Relaxed structures from a DFT study of these cases:
- the reaction [C2H3O2]* + Hf(NMe2)4 → NMe2* + [C2H3O2]Hf(NMe2)3* (Hf(NMe2)4 = tetrakis(dimethylamido)hafnium) at a full inhibitor layer of acetic acid (bound by AcOH + OH* → C2H3O2* + H2O; 5.4 per nm²), less one molecule per cell, on amorphous Al2O3 with 7.2 OH per nm²
- tetrakis(dimethylamido)hafnium adsorbed on a full inhibitor layer of acetic acid (bound by AcOH + OH* → C2H3O2* + H2O; 5.4 per nm²), less one molecule per cell, on amorphous Al2O3 with 7.2 OH per nm²
- the reaction O-H* + Hf(NMe2)4 → O-Hf(NMe2)3* + HNMe2 (Hf(NMe2)4 = tetrakis(dimethylamido)hafnium) at a full inhibitor layer of acetic acid (bound by AcOH + OH* → C2H3O2* + H2O; 5.4 per nm²), less one molecule per cell, on amorphous Al2O3 with 7.2 OH per nm²
- the reaction O-H* + Hf(NMe2)4 → O-Hf(NMe2)3* + HNMe2 (Hf(NMe2)4 = tetrakis(dimethylamido)hafnium) at a full inhibitor layer of acetic acid (bound by AcOH + OH* → C2H3O2* + H2O; 5.4 per nm²) on amorphous Al2O3 with 7.2 OH per nm²
- tetrakis(dimethylamido)hafnium adsorbed on a full inhibitor layer of acetic acid (bound by AcOH + OH* → C2H3O2* + H2O; 5.4 per nm²) on amorphous Al2O3 with 7.2 OH per nm²

They can include metastable forms and reference structures, such as a clean host or a free molecule. Learned potentials proposed many of the starting structures, and made any amorphous part.

A slab (Al36C10H24O66), relaxed in r2SCAN+rVV10 with the first 52 atoms held:
136
Lattice="10.3634 0 0 -0.0736 10.699 0 0 0 27.5" pbc="T T F"
H 0.559 4.656 6
H 9.607 0.713 6.199
H 5.632 10.403 6.731
O 0.467 5.129 6.829
O 9.748 10.666 6.761
H 9.216 6.821 7.071
O 5.081 10.394 7.52
H 5.85 3.325 7.611
H 1.074 0.032 7.696
O 8.667 6.339 7.703
O 9.895 2.857 7.856
O 7.309 9.059 7.923
O 7.394 1.112 8.008
O 5.21 2.731 8.013
O 2.407 3.369 8.13
Al 9.449 4.684 8.081
Al 1.776 5.05 8.104
O 2.843 6.349 8.106
Al 8.641 10.293 8.097
O 1.708 0.529 8.281
Al 1.059 2.227 8.485
Al 5.694 1.061 8.626
O 7.882 4.029 8.639
O 9.609 8.793 8.656
Al 8.473 2.212 8.85
Al 5.698 9.097 8.78
Al 8.071 7.672 8.858
O 3.776 9.044 9.201
Al 3.864 3.176 9.336
O 0.419 4.942 9.326
O 9.387 0.712 9.424
Al 3.141 7.388 9.432
O 4.031 1.361 9.509
O 6.329 7.542 9.528
Al 2.936 10.63 9.5
O 5.972 10.427 9.972
Al 6.879 4.149 10.114
O 0.801 2.328 10.245
O 5.134 4.168 10.174
Al 10.305 8.272 10.16
O 1.593 7.613 10.329
O 9.011 7.104 10.36
O 7.605 2.534 10.503
O 2.728 4.054 10.619
Al 0.226 0.58 10.739
O 4.096 6.629 10.674
Al 0.954 4.024 10.781
O 1.936 10.629 10.955
O 7.274 5.504 11.122
Al 5.875 6.843 11.183
O 9.971 9.604 11.252
Al 4.009 4.947 11.604
Al 5.893 10.168 11.637
Al 8.892 5.905 11.686
O 10.042 4.507 11.931
Al 8.067 1.858 12.101
Al 1.974 7.3 12.101
O 6.371 8.489 12.135
O 9.754 1.269 12.285
O 4.407 10.593 12.506
O 6.835 0.683 12.556
O 2.435 5.66 12.552
O 5.272 5.944 12.621
O 0.298 7.47 12.741
Al 2.565 10.395 12.671
O 4.533 3.623 12.785
Al 10.043 9.13 12.919
O 2.877 8.529 13.029
O 2.334 1.436 13.214
O 7.722 3.201 13.217
O 8.567 5.895 13.434
O 0.895 10.175 13.566
Al 0.473 1.175 13.834
Al 3.51 2.575 13.752
Al 6.063 3.445 13.76
Al 9.478 4.282 13.802
Al 6.906 8.552 13.864
O 8.687 8.58 13.916
Al 5.42 0.373 14.009
O 0.214 2.884 14.34
Al 2.106 5.404 14.275
Al 5.084 6.119 14.312
Al 9.664 6.96 14.437
O 5.106 2.033 14.5
H 1.532 3.326 14.649
O 0.404 5.507 14.596
O 2.514 3.718 14.69
O 5.488 7.791 14.658
Al 3.622 8.316 14.689
O 6.672 10.108 14.706
O 3.426 6.424 14.878
O 6.082 4.807 14.981
O 4.013 10.129 14.958
O 9.389 0.892 15.181
O 8.707 3.948 15.534
O 0.411 7.996 15.52
H 3.315 10.602 15.453
Al 7.981 10.629 15.744
O 1.841 0.988 15.768
O 8.34 6.701 15.793
Al 9.656 2.513 15.966
Al 7.54 5.122 15.989
O 2.478 8.526 16.117
C 1.255 8.324 16.391
H 8.514 7.103 16.666
O 7.039 1.059 16.777
C 1.793 1.751 16.76
O 8.269 9.394 16.949
O 0.801 2.524 16.996
H 3.843 2.104 17.166
H 6.249 7.862 17.395
O 8.686 2.298 17.586
H 5.557 9.451 17.623
C 2.95 1.788 17.713
C 7.551 1.775 17.705
O 6.972 5.09 17.672
C 0.822 8.526 17.803
H 0.217 9.435 17.855
H 3.141 0.778 18.082
H 0.163 7.717 18.12
C 6.254 8.726 18.057
C 7.612 9.378 18.115
H 2.762 2.462 18.544
O 8.456 6.554 18.499
H 1.682 8.613 18.462
C 7.532 5.767 18.657
H 6.179 2.938 18.779
C 6.746 2.015 18.933
H 6.059 1.192 19.106
H 5.915 8.46 19.056
O 8.055 9.897 19.115
H 7.406 2.148 19.786
H 5.87 5.348 19.95
C 6.946 5.502 20.013
H 7.39 4.586 20.409
H 7.187 6.321 20.685

A slab (Al36C16H41HfN3O66), relaxed in r2SCAN+rVV10 with the first 52 atoms held:
163
Lattice="10.3634 0 0 -0.0736 10.699 0 0 0 32.5" pbc="T T F"
H 0.559 4.656 6
H 9.607 0.713 6.199
H 5.632 10.403 6.731
O 0.467 5.129 6.829
O 9.748 10.666 6.761
H 9.216 6.821 7.071
O 5.081 10.394 7.52
H 5.85 3.325 7.611
H 1.074 0.032 7.696
O 8.667 6.339 7.703
O 9.895 2.857 7.856
O 7.309 9.059 7.923
O 7.394 1.112 8.008
O 5.21 2.731 8.013
O 2.407 3.369 8.13
Al 9.449 4.684 8.081
Al 1.776 5.05 8.104
O 2.843 6.349 8.106
Al 8.641 10.293 8.097
O 1.708 0.529 8.281
Al 1.059 2.227 8.485
Al 5.694 1.061 8.626
O 7.882 4.029 8.639
O 9.609 8.793 8.656
Al 8.473 2.212 8.85
Al 5.698 9.097 8.78
Al 8.071 7.672 8.858
O 3.776 9.044 9.201
Al 3.864 3.176 9.336
O 0.419 4.942 9.326
O 9.387 0.712 9.424
Al 3.141 7.388 9.432
O 4.031 1.361 9.509
O 6.329 7.542 9.528
Al 2.936 10.63 9.5
O 5.972 10.427 9.972
Al 6.879 4.149 10.114
O 0.801 2.328 10.245
O 5.134 4.168 10.174
Al 10.305 8.272 10.16
O 1.593 7.613 10.329
O 9.011 7.104 10.36
O 7.605 2.534 10.503
O 2.728 4.054 10.619
Al 0.226 0.58 10.739
O 4.096 6.629 10.674
Al 0.954 4.024 10.781
O 1.936 10.629 10.955
O 7.274 5.504 11.122
Al 5.875 6.843 11.183
O 9.971 9.604 11.252
Al 4.009 4.947 11.604
Al 8.892 5.901 11.662
Al 5.885 10.194 11.668
O 10.042 4.524 11.902
Al 8.053 1.845 12.085
Al 1.995 7.307 12.113
O 6.37 8.496 12.133
O 9.745 1.286 12.215
O 6.935 0.601 12.562
O 2.448 5.651 12.558
O 5.258 5.935 12.622
O 4.553 3.572 12.734
O 0.317 7.476 12.743
Al 2.558 10.426 12.702
O 4.432 10.58 12.666
Al 10.06 9.13 12.92
O 2.866 8.576 13.056
O 7.726 3.207 13.176
O 2.355 1.439 13.367
O 8.581 5.893 13.406
O 0.873 10.235 13.54
Al 0.419 1.248 13.703
Al 6.08 3.45 13.729
Al 9.483 4.27 13.749
Al 3.574 2.58 13.803
Al 6.93 8.6 13.851
O 8.711 8.578 13.94
Al 5.392 0.286 14.241
O 0.198 2.913 14.205
Al 2.131 5.38 14.276
Al 5.077 6.137 14.316
Al 9.658 6.921 14.411
O 5.182 2.016 14.491
O 0.435 5.513 14.601
O 5.533 7.805 14.63
Al 3.69 8.401 14.683
O 2.909 3.868 14.826
O 6.789 10.122 14.833
O 3.403 6.534 14.857
O 6.089 4.815 14.958
O 9.5 0.906 15.148
O 4.111 10.093 15.28
O 0.478 8.011 15.402
O 8.743 3.962 15.477
O 8.356 6.65 15.819
Al 8.229 10.498 15.784
Al 9.787 2.572 15.852
H 2.815 3.835 15.858
Al 7.548 5.071 15.992
O 2.43 8.585 16.192
C 1.328 7.901 16.297
H 8.304 7.41 16.434
H 4.842 2.195 16.551
O 0.996 2.649 16.759
O 8.583 9.04 16.831
H 3.927 6.935 17.139
O 7.613 0.643 17.254
O 2.559 4.107 17.283
H 1.907 6.176 17.32
H 5.675 6.749 17.268
C 1.18 6.986 17.446
O 8.952 2.39 17.531
H 0.183 6.556 17.507
Hf 3.664 9.979 17.497
C 4.962 2.235 17.629
C 1.546 3.452 17.598
O 6.911 4.809 17.626
O 10.24 10.274 17.614
H 6.022 2.422 17.83
C 4.785 7.142 17.771
C 9.456 9.351 17.776
C 8.238 1.474 17.988
H 4.42 3.109 18.003
N 4.948 8.551 18.053
N 4.503 1.019 18.271
H 1.46 7.512 18.358
H 6.917 8.2 18.643
C 7.567 5.04 18.733
H 4.66 6.553 18.693
O 8.713 5.471 18.763
H 0.156 4.339 18.919
H 9.023 7.558 18.922
H 1.672 0.888 19.007
C 0.975 3.616 18.971
C 6.029 8.735 18.99
C 9.374 8.578 19.056
H 6.283 9.789 19.078
N 2.507 9.704 19.207
H 0.551 2.684 19.335
C 8.183 1.341 19.476
H -0.022 8.584 19.547
H 1.74 3.994 19.647
C 1.771 0.085 19.737
C 4.601 1.227 19.707
H 8.665 9.097 19.706
H 7.421 0.643 19.804
H 9.167 0.974 19.784
H 6.053 3.985 19.849
H 8.043 2.317 19.938
H 3.289 7.863 19.865
H 5.608 1.565 19.977
H 3.912 2.017 20.044
C 6.78 4.783 19.989
H 5.773 8.342 19.989
H 0.682 10.462 19.997
H 6.225 5.695 20.226
C 2.7 8.703 20.232
H 4.388 0.318 20.269
H 1.747 8.3 20.616
H 2.219 0.498 20.654
H 7.45 4.576 20.821
H 3.221 9.12 21.113

A slab (Al36C10H24O66), relaxed in r2SCAN+rVV10 with the first 52 atoms held:
136
Lattice="10.3634 0 0 -0.0736 10.699 0 0 0 27.5" pbc="T T F"
H 0.559 4.656 6
H 9.607 0.713 6.199
H 5.632 10.403 6.731
O 0.467 5.129 6.829
O 9.748 10.666 6.761
H 9.216 6.821 7.071
O 5.081 10.394 7.52
H 5.85 3.325 7.611
H 1.074 0.032 7.696
O 8.667 6.339 7.703
O 9.895 2.857 7.856
O 7.309 9.059 7.923
O 7.394 1.112 8.008
O 5.21 2.731 8.013
O 2.407 3.369 8.13
Al 9.449 4.684 8.081
Al 1.776 5.05 8.104
O 2.843 6.349 8.106
Al 8.641 10.293 8.097
O 1.708 0.529 8.281
Al 1.059 2.227 8.485
Al 5.694 1.061 8.626
O 7.882 4.029 8.639
O 9.609 8.793 8.656
Al 8.473 2.212 8.85
Al 5.698 9.097 8.78
Al 8.071 7.672 8.858
O 3.776 9.044 9.201
Al 3.864 3.176 9.336
O 0.419 4.942 9.326
O 9.387 0.712 9.424
Al 3.141 7.388 9.432
O 4.031 1.361 9.509
O 6.329 7.542 9.528
Al 2.936 10.63 9.5
O 5.972 10.427 9.972
Al 6.879 4.149 10.114
O 0.801 2.328 10.245
O 5.134 4.168 10.174
Al 10.305 8.272 10.16
O 1.593 7.613 10.329
O 9.011 7.104 10.36
O 7.605 2.534 10.503
O 2.728 4.054 10.619
Al 0.226 0.58 10.739
O 4.096 6.629 10.674
Al 0.954 4.024 10.781
O 1.936 10.629 10.955
O 7.274 5.504 11.122
Al 5.875 6.843 11.183
O 9.971 9.604 11.252
Al 4.009 4.947 11.604
Al 5.881 10.17 11.635
Al 8.893 5.906 11.673
O 10.036 4.52 11.907
Al 8.043 1.875 12.094
Al 2.001 7.319 12.105
O 6.383 8.506 12.143
O 9.719 1.27 12.231
O 4.424 10.632 12.526
O 6.857 0.659 12.561
O 2.444 5.668 12.554
O 5.279 5.939 12.611
O 0.327 7.479 12.741
Al 2.583 10.44 12.697
O 4.458 3.637 12.873
Al 10.07 9.13 12.922
O 2.892 8.57 13.035
O 7.697 3.221 13.193
O 2.342 1.46 13.35
O 8.591 5.909 13.421
O 0.888 10.233 13.54
Al 0.433 1.244 13.704
Al 6.051 3.491 13.757
Al 9.475 4.293 13.776
Al 6.946 8.603 13.868
O 8.723 8.571 13.938
Al 5.524 0.404 14.01
Al 3.53 2.565 13.977
O 0.144 2.9 14.214
Al 2.127 5.417 14.273
Al 5.106 6.154 14.301
Al 9.69 6.95 14.432
O 5.211 2.049 14.532
O 0.431 5.517 14.611
O 5.544 7.817 14.655
Al 3.67 8.367 14.685
O 6.795 10.162 14.76
O 2.711 3.856 14.908
O 3.442 6.493 14.851
O 6.114 4.855 14.962
O 4.127 10.138 14.951
O 9.561 0.87 15.246
O 0.511 8.025 15.433
H 2.056 3.464 15.548
O 8.739 3.976 15.532
H 3.684 10.619 15.677
O 8.415 6.681 15.847
Al 8.125 10.624 15.818
Al 9.793 2.578 15.889
Al 7.552 5.125 16.022
O 2.533 8.556 16.142
O 2.938 1.438 16.21
H 8.263 7.492 16.373
C 1.36 8.114 16.352
O 1.128 2.637 16.638
C 1.941 1.647 16.912
O 8.314 9.177 16.873
O 7.341 1.029 16.981
H 4.248 5.1 17.099
H 4.943 3.493 17.164
O 9.016 2.362 17.582
O 6.999 5.063 17.663
H 0.203 6.989 17.746
C 7.915 1.808 17.823
C 4.695 4.364 17.774
C 1.008 7.721 17.75
H 0.605 0.443 18.058
C 1.627 0.825 18.115
H 2.341 0.013 18.225
C 8.448 9.247 18.198
H 1.886 7.335 18.265
H 0.667 8.608 18.29
C 5.919 4.96 18.43
H 3.964 4.103 18.535
H 8.199 7.139 18.58
O 9.014 10.18 18.739
H 6.758 8.093 18.775
C 7.837 8.102 18.944
H 1.652 1.471 18.996
H 6.17 1.939 19.037
C 7.249 2.044 19.131
H 7.519 3.015 19.537
O 5.928 5.319 19.585
H 7.609 1.266 19.809
H 8.036 8.189 20.007

A slab (Al36C10H24O66), relaxed in r2SCAN+rVV10 with the first 52 atoms held:
136
Lattice="10.3634 0 0 -0.0736 10.699 0 0 0 27.5" pbc="T T F"
H 0.559 4.656 6
H 9.607 0.713 6.199
H 5.632 10.403 6.731
O 0.467 5.129 6.829
O 9.748 10.666 6.761
H 9.216 6.821 7.071
O 5.081 10.394 7.52
H 5.85 3.325 7.611
H 1.074 0.032 7.696
O 8.667 6.339 7.703
O 9.895 2.857 7.856
O 7.309 9.059 7.923
O 7.394 1.112 8.008
O 5.21 2.731 8.013
O 2.407 3.369 8.13
Al 9.449 4.684 8.081
Al 1.776 5.05 8.104
O 2.843 6.349 8.106
Al 8.641 10.293 8.097
O 1.708 0.529 8.281
Al 1.059 2.227 8.485
Al 5.694 1.061 8.626
O 7.882 4.029 8.639
O 9.609 8.793 8.656
Al 8.473 2.212 8.85
Al 5.698 9.097 8.78
Al 8.071 7.672 8.858
O 3.776 9.044 9.201
Al 3.864 3.176 9.336
O 0.419 4.942 9.326
O 9.387 0.712 9.424
Al 3.141 7.388 9.432
O 4.031 1.361 9.509
O 6.329 7.542 9.528
Al 2.936 10.63 9.5
O 5.972 10.427 9.972
Al 6.879 4.149 10.114
O 0.801 2.328 10.245
O 5.134 4.168 10.174
Al 10.305 8.272 10.16
O 1.593 7.613 10.329
O 9.011 7.104 10.36
O 7.605 2.534 10.503
O 2.728 4.054 10.619
Al 0.226 0.58 10.739
O 4.096 6.629 10.674
Al 0.954 4.024 10.781
O 1.936 10.629 10.955
O 7.274 5.504 11.122
Al 5.875 6.843 11.183
O 9.971 9.604 11.252
Al 4.009 4.947 11.604
Al 5.883 10.171 11.631
Al 8.891 5.908 11.676
O 10.035 4.521 11.909
Al 8.047 1.871 12.09
Al 2.001 7.316 12.105
O 6.402 8.509 12.12
O 9.722 1.27 12.232
O 2.436 5.661 12.547
O 4.426 10.627 12.522
O 6.861 0.657 12.559
O 5.274 5.943 12.627
O 0.324 7.476 12.742
Al 2.584 10.433 12.695
O 4.465 3.624 12.844
Al 10.07 9.128 12.923
O 2.886 8.573 13.029
O 7.707 3.216 13.189
O 2.344 1.455 13.349
O 8.591 5.91 13.429
O 0.885 10.232 13.541
Al 0.442 1.244 13.699
Al 6.054 3.485 13.734
Al 9.481 4.291 13.771
Al 6.944 8.609 13.845
Al 3.539 2.567 13.948
O 8.723 8.569 13.95
Al 5.52 0.401 14.007
O 0.152 2.898 14.215
Al 2.135 5.418 14.27
Al 5.112 6.159 14.337
Al 9.698 6.945 14.434
O 5.209 2.047 14.517
O 0.438 5.513 14.611
O 5.531 7.844 14.603
Al 3.68 8.366 14.677
O 3.433 6.503 14.839
O 6.797 10.161 14.753
O 2.722 3.848 14.895
O 6.12 4.828 14.941
O 4.123 10.146 14.947
O 9.569 0.871 15.25
O 0.51 8.028 15.429
H 2.07 3.457 15.532
O 8.745 3.979 15.53
H 3.68 10.619 15.675
Al 8.131 10.62 15.796
Al 9.795 2.581 15.883
O 8.44 6.663 15.884
Al 7.543 5.122 15.995
O 2.532 8.575 16.131
O 2.921 1.427 16.247
C 1.368 8.118 16.339
H 8.227 7.494 16.351
O 1.115 2.643 16.657
C 1.924 1.65 16.938
O 8.344 9.19 16.879
O 7.34 1.012 16.967
O 5.532 6.447 17.204
O 8.995 2.366 17.581
O 6.969 4.822 17.671
H 0.21 6.986 17.726
C 1.03 7.702 17.737
C 7.899 1.799 17.806
C 5.929 5.565 17.96
H 0.591 0.425 18.06
C 1.598 0.839 18.147
H 1.912 7.284 18.217
C 8.482 9.259 18.194
H 2.331 0.048 18.287
H 0.722 8.583 18.306
H 8.303 7.148 18.562
H 6.826 8.068 18.762
O 9.018 10.197 18.757
H 6.128 2.045 18.943
C 7.903 8.091 18.94
H 1.571 1.494 19.019
C 7.204 2.022 19.104
H 4.756 4.296 19.189
C 5.262 5.261 19.27
H 4.533 6.029 19.511
H 7.552 2.937 19.571
H 7.437 1.167 19.743
H 8.112 8.186 20.002
H 6.005 5.171 20.063

A slab (Al36C18H48HfN4O66), relaxed in r2SCAN+rVV10 with the first 52 atoms held:
173
Lattice="10.3634 0 0 -0.0736 10.699 0 0 0 32.5" pbc="T T F"
H 0.559 4.656 6
H 9.607 0.713 6.199
H 5.632 10.403 6.731
O 0.467 5.129 6.829
O 9.748 10.666 6.761
H 9.216 6.821 7.071
O 5.081 10.394 7.52
H 5.85 3.325 7.611
H 1.074 0.032 7.696
O 8.667 6.339 7.703
O 9.895 2.857 7.856
O 7.309 9.059 7.923
O 7.394 1.112 8.008
O 5.21 2.731 8.013
O 2.407 3.369 8.13
Al 9.449 4.684 8.081
Al 1.776 5.05 8.104
O 2.843 6.349 8.106
Al 8.641 10.293 8.097
O 1.708 0.529 8.281
Al 1.059 2.227 8.485
Al 5.694 1.061 8.626
O 7.882 4.029 8.639
O 9.609 8.793 8.656
Al 8.473 2.212 8.85
Al 5.698 9.097 8.78
Al 8.071 7.672 8.858
O 3.776 9.044 9.201
Al 3.864 3.176 9.336
O 0.419 4.942 9.326
O 9.387 0.712 9.424
Al 3.141 7.388 9.432
O 4.031 1.361 9.509
O 6.329 7.542 9.528
Al 2.936 10.63 9.5
O 5.972 10.427 9.972
Al 6.879 4.149 10.114
O 0.801 2.328 10.245
O 5.134 4.168 10.174
Al 10.305 8.272 10.16
O 1.593 7.613 10.329
O 9.011 7.104 10.36
O 7.605 2.534 10.503
O 2.728 4.054 10.619
Al 0.226 0.58 10.739
O 4.096 6.629 10.674
Al 0.954 4.024 10.781
O 1.936 10.629 10.955
O 7.274 5.504 11.122
Al 5.875 6.843 11.183
O 9.971 9.604 11.252
Al 4.009 4.947 11.604
Al 5.923 10.151 11.634
Al 8.893 5.886 11.671
O 10.033 4.483 11.925
Al 8.038 1.877 12.099
Al 1.985 7.333 12.096
O 9.74 1.326 12.19
O 6.383 8.507 12.187
O 2.409 5.675 12.529
O 4.464 10.685 12.465
O 6.937 0.587 12.612
O 5.274 5.945 12.607
Al 2.643 10.464 12.681
O 0.348 7.526 12.797
O 4.439 3.669 12.891
O 2.88 8.609 12.977
Al 10.068 9.183 12.96
O 2.375 1.562 13.198
O 7.666 3.242 13.158
O 8.571 5.9 13.403
Al 0.589 1.402 13.506
O 0.861 10.351 13.585
Al 6.038 3.537 13.755
Al 9.368 4.247 13.825
O 8.708 8.578 13.919
Al 5.556 0.416 13.994
Al 3.539 2.588 14.009
Al 6.943 8.667 13.952
Al 2.066 5.428 14.244
Al 5.054 6.185 14.286
O 10.294 2.746 14.36
Al 9.64 6.949 14.421
O 5.228 2.063 14.491
O 0.371 5.475 14.611
Al 3.64 8.394 14.629
O 5.482 7.853 14.654
O 3.377 6.521 14.802
O 4.008 10.196 14.791
O 2.633 3.863 14.876
O 6.029 4.884 14.972
O 6.704 10.178 14.953
H 1.987 3.462 15.529
O 8.581 4.019 15.512
O 0.444 7.984 15.519
H 3.554 10.697 15.507
O 8.3 6.734 15.794
O 2.947 1.426 15.982
Al 7.448 5.186 16.042
O 8.916 1.104 16.149
Al 9.617 2.681 16.145
O 2.496 8.601 16.05
C 1.398 8.021 16.33
H 8.207 7.522 16.375
Al 7.618 10.671 16.464
O 1.145 2.544 16.56
C 1.927 1.542 16.703
H 5.113 1.617 16.744
H 4.858 9.864 16.952
O 8.184 9.033 17.11
H 4.546 4.051 17.183
H 4.165 5.762 17.16
H 6.614 2.4 17.268
C 5.834 1.692 17.556
H 0.678 6.499 17.637
H 0.552 0.266 17.693
O 6.867 5.172 17.675
C 1.278 7.408 17.687
H 2.187 10.389 17.731
C 1.604 0.554 17.774
O 9.555 3.529 17.822
C 4.474 4.938 17.811
N 6.45 0.377 17.864
C 5.316 10.046 17.928
H 2.263 7.207 18.102
H 8.891 6.813 18.23
H 0.77 8.114 18.349
H 5.722 9.103 18.302
H 5.326 2.113 18.426
C 5.798 5.282 18.448
C 8.532 8.936 18.37
H 3.719 4.802 18.582
H 4.515 10.343 18.611
H 1.718 1.055 18.739
C 8.985 3.175 18.904
C 8.58 7.565 18.949
O 8.353 2.1 18.991
O 8.771 9.938 19.052
H 7.565 7.298 19.265
O 5.883 5.659 19.598
H 9.212 7.549 19.832
H 4.072 1.12 19.919
H 9.909 4.787 19.971
C 9.065 4.107 20.071
H 8.138 4.69 20.098
Hf 7.26 0.594 20.166
H 0.018 1.147 20.24
H 4.008 2.841 20.316
C 4.374 1.859 20.665
H 4.398 9.896 20.732
H 4.832 8.178 20.783
N 5.804 1.871 20.87
H 9.127 3.534 20.994
N 6.462 9.52 20.976
C 5.072 9.173 21.191
C 10.182 0.979 21.299
H 7.118 7.547 21.418
N 8.766 0.866 21.534
H 5.841 3.907 21.458
H 0.359 0.064 21.598
H 3.827 1.628 21.593
H 8.35 8.821 21.585
C 7.292 8.59 21.719
C 6.125 2.915 21.835
H 0.27 1.809 21.868
H 7.192 2.927 22.052
H 4.827 9.144 22.265
H 5.591 2.755 22.785
H 7.074 8.644 22.798
C 8.48 0.706 22.946
H 7.411 0.547 23.109
H 8.943 10.548 23.379
H 8.776 1.598 23.52

A slab (Al36C18H48HfN4O66), relaxed in r2SCAN+rVV10 with the first 52 atoms held:
173
Lattice="10.3634 0 0 -0.0736 10.699 0 0 0 32.5" pbc="T T F"
H 0.559 4.656 6
H 9.607 0.713 6.199
H 5.632 10.403 6.731
O 0.467 5.129 6.829
O 9.748 10.666 6.761
H 9.216 6.821 7.071
O 5.081 10.394 7.52
H 5.85 3.325 7.611
H 1.074 0.032 7.696
O 8.667 6.339 7.703
O 9.895 2.857 7.856
O 7.309 9.059 7.923
O 7.394 1.112 8.008
O 5.21 2.731 8.013
O 2.407 3.369 8.13
Al 9.449 4.684 8.081
Al 1.776 5.05 8.104
O 2.843 6.349 8.106
Al 8.641 10.293 8.097
O 1.708 0.529 8.281
Al 1.059 2.227 8.485
Al 5.694 1.061 8.626
O 7.882 4.029 8.639
O 9.609 8.793 8.656
Al 8.473 2.212 8.85
Al 5.698 9.097 8.78
Al 8.071 7.672 8.858
O 3.776 9.044 9.201
Al 3.864 3.176 9.336
O 0.419 4.942 9.326
O 9.387 0.712 9.424
Al 3.141 7.388 9.432
O 4.031 1.361 9.509
O 6.329 7.542 9.528
Al 2.936 10.63 9.5
O 5.972 10.427 9.972
Al 6.879 4.149 10.114
O 0.801 2.328 10.245
O 5.134 4.168 10.174
Al 10.305 8.272 10.16
O 1.593 7.613 10.329
O 9.011 7.104 10.36
O 7.605 2.534 10.503
O 2.728 4.054 10.619
Al 0.226 0.58 10.739
O 4.096 6.629 10.674
Al 0.954 4.024 10.781
O 1.936 10.629 10.955
O 7.274 5.504 11.122
Al 5.875 6.843 11.183
O 9.971 9.604 11.252
Al 4.009 4.947 11.604
Al 5.917 10.158 11.631
Al 8.893 5.884 11.672
O 10.033 4.481 11.928
Al 8.039 1.878 12.098
Al 1.992 7.342 12.095
O 9.74 1.331 12.188
O 6.407 8.518 12.15
O 2.412 5.682 12.519
O 4.463 10.685 12.479
O 6.937 0.588 12.612
O 5.274 5.944 12.619
Al 2.637 10.472 12.673
O 0.349 7.524 12.793
O 4.433 3.652 12.887
O 2.871 8.624 12.985
Al 10.07 9.182 12.962
O 2.375 1.569 13.19
O 7.675 3.237 13.165
O 8.572 5.899 13.407
Al 0.592 1.41 13.497
O 0.855 10.361 13.581
Al 6.035 3.533 13.742
Al 9.365 4.246 13.832
O 8.708 8.57 13.921
Al 6.948 8.691 13.911
Al 5.56 0.421 14.001
Al 3.537 2.582 14.033
Al 2.085 5.444 14.232
Al 5.079 6.201 14.317
O 10.286 2.737 14.372
Al 9.656 6.94 14.413
O 5.237 2.065 14.506
O 0.388 5.472 14.604
O 5.48 7.896 14.566
Al 3.663 8.404 14.629
O 3.388 6.536 14.798
O 4.044 10.197 14.827
O 2.64 3.884 14.876
O 6.727 10.19 14.948
O 6.045 4.861 14.956
H 3.644 0.008 15.517
H 1.984 3.503 15.52
O 8.593 4.041 15.537
O 0.463 8.023 15.465
O 8.403 6.696 15.846
O 2.94 1.477 15.904
Al 7.431 5.212 16.045
Al 9.614 2.695 16.15
O 2.501 8.61 16.056
O 8.904 1.128 16.206
H 8.221 7.526 16.333
C 1.429 7.954 16.257
Al 7.618 10.672 16.456
O 1.143 2.561 16.577
C 1.946 1.572 16.664
H 5.094 1.423 16.767
O 5.771 6.634 16.993
H 4.968 9.632 17.018
O 8.255 9.036 17.073
H 0.579 6.356 17.409
C 1.364 7.106 17.488
H 6.354 2.351 17.591
H 2.337 6.639 17.643
H 2.273 10.394 17.623
H 0.64 0.27 17.709
C 1.695 0.558 17.729
C 5.689 1.491 17.678
O 6.863 4.895 17.76
N 6.472 0.258 17.919
O 9.575 3.511 17.872
C 5.933 5.798 17.893
C 5.434 9.838 17.988
H 8.861 6.781 18.214
H 1.17 7.755 18.348
H 5.917 8.919 18.32
C 8.632 8.938 18.307
H 4.995 1.671 18.508
H 1.879 1.042 18.692
H 4.632 10.073 18.698
C 8.985 3.172 18.937
C 8.67 7.577 18.928
O 8.248 2.158 19.007
O 8.897 9.937 18.994
H 4.436 4.904 19.084
C 5.083 5.784 19.118
H 4.476 6.685 19.156
H 7.678 7.426 19.368
H 6.187 3.294 19.739
H 9.386 7.559 19.745
H 0.217 0.657 20.045
H 5.692 5.693 20.018
C 9.152 4.038 20.149
H 10.07 4.62 20.095
Hf 7.463 0.506 20.167
H 8.302 4.726 20.183
H 4.604 3.142 20.529
C 5.694 3.023 20.671
H 5.049 8.137 20.733
H 4.607 9.854 20.797
H 9.119 3.42 21.046
C 0.084 0.768 21.12
N 6.026 1.68 21.08
N 6.657 9.479 21.094
C 5.268 9.098 21.225
H 0.569 1.713 21.429
H 5.986 3.761 21.439
N 9.051 0.738 21.462
H 7.341 7.532 21.615
H 0.575 10.656 21.613
H 8.532 8.842 21.788
C 7.475 8.592 21.894
H 4.257 1.438 22.224
C 5.353 1.399 22.333
H 4.982 8.975 22.283
H 5.623 0.417 22.714
C 8.868 0.903 22.886
H 7.216 8.66 22.964
H 5.62 2.145 23.099
H 7.814 0.838 23.156
H 9.246 1.878 23.241
H 9.409 0.129 23.455
